Relaxed crystal structures

NaSmTe2 (R-3m), relaxed in r2SCAN:
{"group": "R-3m", "cell": {"a": 4.496, "c": 22.507}, "sites": [["Na", "3a", 0, 0, 0], ["Sm", "3b", 0, 0, 0.5], ["Te", "6c", 0, 0, 0.2458]]}

LiSmTe2 (R-3m), relaxed in r2SCAN:
{"group": "R-3m", "cell": {"a": 4.417, "c": 21.316}, "sites": [["Li", "3a", 0, 0, 0], ["Sm", "3b", 0, 0, 0.5], ["Te", "6c", 0, 0, 0.2522]]}

NaSmSe2 (R-3m), relaxed in r2SCAN:
{"group": "R-3m", "cell": {"a": 4.211, "c": 20.812}, "sites": [["Na", "3a", 0, 0, 0], ["Sm", "3b", 0, 0, 0.5], ["Se", "6c", 0, 0, 0.245]]}

LiSmSe2 (R-3m), relaxed in r2SCAN:
{"group": "R-3m", "cell": {"a": 4.143, "c": 19.553}, "sites": [["Li", "3a", 0, 0, 0], ["Sm", "3b", 0, 0, 0.5], ["Se", "6c", 0, 0, 0.2518]]}
